Relaxed point defects in Te3Be4Sb2 (I41/amd)

Each is one defect in a periodic cell, named by the atoms that it adds and removes. Nearby atoms may have rearranged, and its site needn't be the most stable one. Unless it was free, the lattice is the bulk crystal's, which may come from another functional.

One interstitial H atom (Be40HSb20Te30, charge +1), loosely relaxed in r2SCAN+rVV10:
91
Lattice="-8.1542 -4.0771 0 -4.0771 8.1542 0 -2.0386 -2.0386 -25.5398" pbc="T T T"
Be -10.196 -4.1 -24.206
Be -10.19 -0.012 -24.207
Be -6.106 -0.007 -24.207
Be -10.182 4.064 -24.215
Be -6.106 4.064 -24.185
Te -8.143 -4.102 -22.829
Te -12.214 -0.018 -22.795
Te -8.143 0.01 -22.818
Te -4.079 -0.002 -22.784
Te -8.162 4.054 -22.785
Be -3.926 -2.052 -21.513
Be -8.14 -2.047 -21.542
Be -12.154 2.024 -21.436
Be -8.101 2.022 -21.382
Be -4.004 2.034 -21.39
Sb -10.105 -2.043 -20.103
H -4.504 -2.041 -20.135
Sb -10.146 2.011 -20.115
Sb -6.054 2.03 -20.119
Sb -6.01 6.106 -20.109
Sb -6.286 -2.039 -19.946
Sb -10.208 -4.086 -18.201
Sb -10.213 -0.011 -18.191
Sb -6.136 4.065 -18.2
Sb -6.158 0.062 -18.138
Sb -10.234 4 -18.141
Be -8.202 -4.108 -16.879
Be -8.203 0.016 -16.879
Be -4.089 -0.017 -16.91
Be -8.168 4.082 -16.906
Be -4.103 4.061 -16.918
Te -8.164 -2.047 -15.529
Te -4.082 -2.044 -15.528
Te -12.244 2.012 -15.515
Te -8.167 2.049 -15.511
Te -4.086 2.028 -15.533
Be -10.202 -2.047 -14.131
Be -6.125 -2.045 -14.133
Be -10.207 2.035 -14.119
Be -6.119 2.033 -14.126
Be -6.125 6.104 -14.123
Te -10.196 -0.009 -12.766
Te -6.12 -0.009 -12.769
Te -2.043 -0.007 -12.766
Te -10.201 4.074 -12.763
Te -6.119 4.068 -12.761
Be -8.16 -4.081 -11.375
Be -8.157 -0.007 -11.379
Be -4.081 -0.008 -11.379
Be -8.159 4.068 -11.378
Be -4.079 4.069 -11.376
Te -8.153 -2.044 -10.007
Te -4.077 -2.048 -10.01
Te -12.231 2.032 -10.008
Te -8.155 2.03 -10.008
Te -4.075 2.029 -10.008
Be -10.19 -2.048 -8.611
Be -6.113 -2.049 -8.61
Be -10.192 2.029 -8.611
Be -6.114 2.028 -8.612
Be -6.114 6.106 -8.612
Sb -10.19 -0.01 -7.347
Sb -6.111 -0.01 -7.346
Sb -2.034 -0.01 -7.346
Sb -10.187 4.066 -7.346
Sb -6.112 4.066 -7.348
Sb -8.15 -4.092 -5.444
Sb -8.148 -0.013 -5.44
Sb -4.07 -0.014 -5.443
Sb -8.146 4.062 -5.442
Sb -4.074 4.062 -5.443
Be -8.146 -2.053 -4.179
Be -4.067 -2.053 -4.178
Be -8.147 2.025 -4.176
Be -4.068 2.023 -4.179
Be -4.068 6.101 -4.181
Te -6.106 -2.05 -2.779
Te -10.186 2.026 -2.778
Te -6.105 2.024 -2.779
Te -2.029 2.025 -2.779
Te -6.103 6.102 -2.781
Be -10.18 -0.013 -1.413
Be -6.104 -0.014 -1.411
Be -2.028 -0.015 -1.415
Be -10.185 4.065 -1.414
Be -6.102 4.062 -1.416
Te -8.144 -0.017 -0.019
Te -4.062 -0.009 -0.021
Te -8.142 4.064 -0.03
Te -4.065 4.071 -0.021
Te -4.071 8.132 -0.021

One interstitial H atom (Be40HSb20Te30, charge -1), loosely relaxed in r2SCAN+rVV10:
91
Lattice="-8.1542 -4.0771 0 -4.0771 8.1542 0 -2.0386 -2.0386 -25.5398" pbc="T T T"
Te -6.19 -2.07 -25.519
Te -14.216 2.013 -25.499
Te -10.255 2.07 -25.505
Te -6.042 2.073 -25.522
Be -10.215 -4.069 -24.185
Be -10.173 -0.001 -24.184
Be -6.118 0.002 -24.198
Be -10.283 4.084 -24.096
Be -6.03 4.071 -24.097
Te -8.145 0.008 -22.784
Te -4.09 -0.007 -22.784
Te -8.155 4.08 -22.75
Te -8.218 -4.074 -22.717
Te -12.172 -0.004 -22.717
Be -8.164 -2.019 -21.374
Be -4.08 -2.039 -21.38
Be -8.154 2.041 -21.381
Be -4.069 2.019 -21.373
Be -12.232 2.038 -21.349
Sb -10.193 -2.038 -20.096
Sb -6.119 -2.032 -20.11
Sb -10.188 2.046 -20.099
Sb -6.116 2.033 -20.109
Sb -6.123 6.11 -20.1
Sb -10.189 -4.081 -18.194
Sb -10.206 0.004 -18.195
Sb -6.119 0 -18.202
Sb -10.193 4.084 -18.198
Sb -6.124 4.067 -18.199
Be -8.153 -4.08 -16.928
Be -8.161 0.001 -16.936
Be -4.078 0.002 -16.934
Be -8.158 4.077 -16.928
Be -4.087 4.078 -16.926
Te -8.158 -2.037 -15.543
Te -4.077 -2.037 -15.54
Te -12.234 2.038 -15.534
Te -8.157 2.038 -15.54
Te -4.081 2.038 -15.537
Be -10.194 -2.038 -14.157
Be -6.119 -2.036 -14.16
Be -10.193 2.037 -14.155
Be -6.121 2.041 -14.155
Be -6.119 6.121 -14.154
Te -10.192 -0.001 -12.784
Te -6.119 0.001 -12.786
Te -2.039 0.004 -12.78
Te -10.195 4.079 -12.787
Te -6.118 4.08 -12.784
Be -8.152 -4.074 -11.397
Be -8.155 0.003 -11.395
Be -4.08 0.003 -11.4
Be -8.158 4.078 -11.399
Be -4.077 4.076 -11.401
Te -8.151 -2.037 -10.026
Te -4.075 -2.035 -10.033
Te -12.234 2.037 -10.036
Te -8.161 2.042 -10.024
Te -4.076 2.04 -10.032
Be -10.192 -2.051 -8.625
Be -6.106 -2.023 -8.623
Be -10.205 2.025 -8.622
Be -6.117 2.057 -8.626
Be -6.115 6.118 -8.629
Sb -10.188 -0.019 -7.361
Sb -6.122 0.024 -7.364
Sb -2.048 -0.011 -7.353
Sb -10.193 4.078 -7.382
Sb -6.106 4.093 -7.354
Sb -8.143 -4.052 -5.473
Sb -4.097 0.029 -5.453
Sb -8.164 4.059 -5.469
Sb -4.058 4.054 -5.453
Sb -8.154 0.003 -5.448
Be -8.206 -2.023 -4.167
Be -4.149 -2.038 -4.242
Be -8.102 2.029 -4.165
Be -4.002 6.123 -4.243
Be -4.079 2.042 -4.135
Te -6.114 6.115 -2.995
Te -6.136 -2.064 -2.795
Te -6.108 2.014 -2.774
Te -10.172 2.068 -2.792
Te -2.048 2.073 -2.778
Be -10.174 0.01 -1.463
Be -6.131 -0.006 -1.465
Be -10.198 4.08 -1.414
Be -2.045 -0.833 -0.919
Be -6.111 4.913 -0.917
H -6.115 6.119 -0.129
Te -8.152 0.005 -0.024

One interstitial H atom (Be40HSb20Te30, atomic moments summing to 0.6 μB), relaxed in r2SCAN+rVV10:
91
Lattice="-8.1542 -4.0771 0 -4.0771 8.1542 0 -2.0386 -2.0386 -25.5398" pbc="T T T"
Be -10.243 4.074 -24.254
Be -6.064 4.077 -24.254
Be -10.258 -4.065 -24.181
Be -10.131 -0.015 -24.182
Be -6.117 -0.001 -24.128
Te -8.153 4.077 -22.99
Te -8.168 -4.092 -22.817
Te -12.218 0.013 -22.815
Te -8.159 0.006 -22.754
Te -4.075 -0.009 -22.753
Be -8.169 -2.033 -21.503
Be -12.233 2.039 -21.461
Be -4.067 2.031 -21.502
Be -8.148 2.915 -20.909
Be -8.167 5.245 -20.911
Sb -6.195 -2.08 -20.085
Sb -10.195 -2.037 -20.134
Sb -10.242 2.071 -20.075
Sb -6.042 2.086 -20.088
H -8.158 4.079 -20.083
Sb -6.068 6.082 -20.075
Sb -10.219 -4.07 -18.237
Sb -10.171 -0.004 -18.235
Sb -6.12 0.006 -18.247
Sb -10.308 4.082 -18.134
Sb -6.006 4.076 -18.132
Be -8.143 0.01 -16.912
Be -4.094 -0.008 -16.914
Be -8.157 4.079 -16.944
Be -8.229 -4.071 -16.835
Be -12.162 0.001 -16.834
Te -8.176 -2.017 -15.509
Te -4.079 -2.043 -15.539
Te -12.235 2.043 -15.485
Te -8.157 2.047 -15.54
Te -4.065 2.021 -15.515
Be -10.198 -2.037 -14.109
Be -6.116 -2.034 -14.138
Be -10.184 2.048 -14.123
Be -6.12 2.04 -14.139
Be -6.129 6.109 -14.121
Te -10.195 0.007 -12.754
Te -6.118 0.004 -12.767
Te -2.039 -0.003 -12.755
Te -10.192 4.085 -12.76
Te -6.122 4.072 -12.759
Be -8.154 -4.077 -11.374
Be -8.154 0.003 -11.377
Be -4.08 0.003 -11.377
Be -8.157 4.08 -11.375
Be -4.081 4.081 -11.375
Te -8.153 -2.035 -10.006
Te -4.077 -2.035 -10.004
Te -12.233 2.04 -10.001
Te -8.156 2.041 -10.004
Te -4.079 2.041 -10.005
Be -10.192 -2.035 -8.608
Be -6.116 -2.038 -8.605
Be -10.193 2.039 -8.604
Be -6.117 2.038 -8.605
Be -6.117 6.118 -8.602
Sb -10.192 0.001 -7.34
Sb -6.117 -0.001 -7.339
Sb -2.04 0.005 -7.341
Sb -10.193 4.078 -7.34
Sb -6.117 4.076 -7.341
Sb -8.155 -4.078 -5.449
Sb -8.155 0 -5.445
Sb -4.078 -0.002 -5.447
Sb -8.155 4.077 -5.447
Sb -4.079 4.076 -5.448
Be -8.151 -2.041 -4.182
Be -4.074 -2.039 -4.18
Be -8.158 2.039 -4.18
Be -4.078 2.037 -4.182
Be -4.079 6.114 -4.181
Te -6.111 -2.034 -2.794
Te -10.198 2.029 -2.791
Te -6.118 2.043 -2.795
Te -2.036 2.032 -2.797
Te -6.114 6.115 -2.788
Be -10.187 -0.014 -1.408
Be -6.121 0.009 -1.41
Be -2.051 -0.003 -1.407
Be -10.194 4.075 -1.424
Be -6.104 4.078 -1.407
Te -8.152 -4.061 -0.051
Te -8.158 4.058 -0.051
Te -8.153 -0.002 -0.032
Te -4.092 0.017 -0.034
Te -4.064 4.057 -0.035
